Relaxed structures: Ca8AgPd3

In Ca8AgPd3, every Ag atom was replaced by Li, Cd or Au. Each began in the structure of Ca8AgPd3, and the atoms and the lattice relaxed within its symmetry.

Ca8AgPd3 (P422), relaxed in SG4 (VASP):
{"group": "P422", "cell": {"a": 7.222, "c": 6.337}, "sites": [["Ag", "1b", 0, 0, 0.5], ["Ca", "8p", 0.1819, 0.325, 0.7538], ["Pd", "1a", 0, 0, 0], ["Pd", "1c", 0.5, 0.5, 0], ["Pd", "1d", 0.5, 0.5, 0.5]]}

Ca8AgPd3 (P422), relaxed in r2SCAN+D3(BJ)-ATM (our DFT code) (doubtful: the k-mesh, or the interpolation on it, may be too coarse):
{"group": "P422", "cell": {"a": 7.148, "c": 6.547}, "sites": [["Ag", "1b", 0, 0, 0.5], ["Ca", "8p", 0.1865, 0.3219, 0.7541], ["Pd", "1a", 0, 0, 0], ["Pd", "1c", 0.5, 0.5, 0], ["Pd", "1d", 0.5, 0.5, 0.5]]}

Ca8AgPd3 (P422), relaxed in LDA (SIESTA):
{"group": "P422", "cell": {"a": 7.046, "c": 6.176}, "sites": [["Ag", "1b", 0, 0, 0.5], ["Ca", "8p", 0.1809, 0.3261, 0.7539], ["Pd", "1a", 0, 0, 0], ["Pd", "1c", 0.5, 0.5, 0], ["Pd", "1d", 0.5, 0.5, 0.5]]}

Ca8LiPd3 (P422), relaxed in PBEsol (our DFT code):
{"group": "P422", "cell": {"a": 7.315, "c": 6.203}, "sites": [["Ca", "8p", 0.1826, 0.3339, 0.7574], ["Li", "1b", 0, 0, 0.5], ["Pd", "1a", 0, 0, 0], ["Pd", "1c", 0.5, 0.5, 0], ["Pd", "1d", 0.5, 0.5, 0.5]]}

Ca8LiPd3 (P422), relaxed in r2SCAN+D3(BJ)-ATM (our DFT code) (doubtful: the k-mesh, or the interpolation on it, may be too coarse):
{"group": "P422", "cell": {"a": 7.253, "c": 6.511}, "sites": [["Ca", "8p", 0.1865, 0.3302, 0.758], ["Li", "1b", 0, 0, 0.5], ["Pd", "1a", 0, 0, 0], ["Pd", "1c", 0.5, 0.5, 0], ["Pd", "1d", 0.5, 0.5, 0.5]]}

Ca8LiPd3 (P422), relaxed in HSE06 (our DFT code):
{"group": "P422", "cell": {"a": 7.395, "c": 6.532}, "sites": [["Ca", "8p", 0.1852, 0.3313, 0.7577], ["Li", "1b", 0, 0, 0.5], ["Pd", "1a", 0, 0, 0], ["Pd", "1c", 0.5, 0.5, 0], ["Pd", "1d", 0.5, 0.5, 0.5]]}

Ca8CdPd3 (P422), relaxed in PBEsol (our DFT code):
{"group": "P422", "cell": {"a": 7.311, "c": 6.223}, "sites": [["Ca", "8p", 0.183, 0.3316, 0.7553], ["Cd", "1b", 0, 0, 0.5], ["Pd", "1a", 0, 0, 0], ["Pd", "1c", 0.5, 0.5, 0], ["Pd", "1d", 0.5, 0.5, 0.5]]}

Ca8CdPd3 (P422), relaxed in r2SCAN+D3(BJ)-ATM (our DFT code):
{"group": "P422", "cell": {"a": 7.327, "c": 6.339}, "sites": [["Ca", "8p", 0.184, 0.3299, 0.7556], ["Cd", "1b", 0, 0, 0.5], ["Pd", "1a", 0, 0, 0], ["Pd", "1c", 0.5, 0.5, 0], ["Pd", "1d", 0.5, 0.5, 0.5]]}

Ca8CdPd3 (P422), relaxed in HSE06 (our DFT code):
{"group": "P422", "cell": {"a": 7.448, "c": 6.417}, "sites": [["Ca", "8p", 0.184, 0.3312, 0.7557], ["Cd", "1b", 0, 0, 0.5], ["Pd", "1a", 0, 0, 0], ["Pd", "1c", 0.5, 0.5, 0], ["Pd", "1d", 0.5, 0.5, 0.5]]}

Ca8Pd3Au (P422), relaxed in PBEsol (our DFT code):
{"group": "P422", "cell": {"a": 7.116, "c": 6.382}, "sites": [["Au", "1b", 0, 0, 0.5], ["Ca", "8p", 0.1825, 0.3204, 0.752], ["Pd", "1a", 0, 0, 0], ["Pd", "1c", 0.5, 0.5, 0], ["Pd", "1d", 0.5, 0.5, 0.5]]}

Ca8Pd3Au (P422), relaxed in SG4 (VASP):
{"group": "P422", "cell": {"a": 7.17, "c": 6.355}, "sites": [["Au", "1b", 0, 0, 0.5], ["Ca", "8p", 0.1812, 0.3213, 0.7518], ["Pd", "1a", 0, 0, 0], ["Pd", "1c", 0.5, 0.5, 0], ["Pd", "1d", 0.5, 0.5, 0.5]]}

Ca8Pd3Au (P422), relaxed in r2SCAN+D3(BJ)-ATM (our DFT code) (doubtful: the k-mesh, or the interpolation on it, may be too coarse):
{"group": "P422", "cell": {"a": 7.109, "c": 6.539}, "sites": [["Au", "1b", 0, 0, 0.5], ["Ca", "8p", 0.1854, 0.3183, 0.752], ["Pd", "1a", 0, 0, 0], ["Pd", "1c", 0.5, 0.5, 0], ["Pd", "1d", 0.5, 0.5, 0.5]]}

Ca8Pd3Au (P422), relaxed in HSE06 (our DFT code):
{"group": "P422", "cell": {"a": 7.222, "c": 6.626}, "sites": [["Au", "1b", 0, 0, 0.5], ["Ca", "8p", 0.185, 0.3192, 0.752], ["Pd", "1a", 0, 0, 0], ["Pd", "1c", 0.5, 0.5, 0], ["Pd", "1d", 0.5, 0.5, 0.5]]}

Ca8Pd3Au (P422), relaxed in LDA (SIESTA):
{"group": "P422", "cell": {"a": 7.001, "c": 6.212}, "sites": [["Au", "1b", 0, 0, 0.5], ["Ca", "8p", 0.1806, 0.3231, 0.7523], ["Pd", "1a", 0, 0, 0], ["Pd", "1c", 0.5, 0.5, 0], ["Pd", "1d", 0.5, 0.5, 0.5]]}
